Relaxed structures: bilayer PdTe2

The layers stand free in vacuum.

The bilayer (2 Pd and 4 Te atoms), relaxed in r2SCAN+rVV10:
6
Lattice="4.0017 0 0 -2.0009 3.4656 0 0 0 22.68" pbc="T T F"
Te 2.001 1.155 7.315
Pd 0 0 8.722
Te 0 2.31 10.084
Te 2.001 1.155 12.596
Pd 0 0 13.958
Te 0 2.31 15.365

One layer alone (1 Pd and 2 Te atoms), relaxed in r2SCAN+rVV10:
3
Lattice="4.0017 0 0 -2.0009 3.4656 0 0 0 22.68" pbc="T T F"
Te 2.001 1.155 12.595
Pd 0 0 13.973
Te 0 2.31 15.352
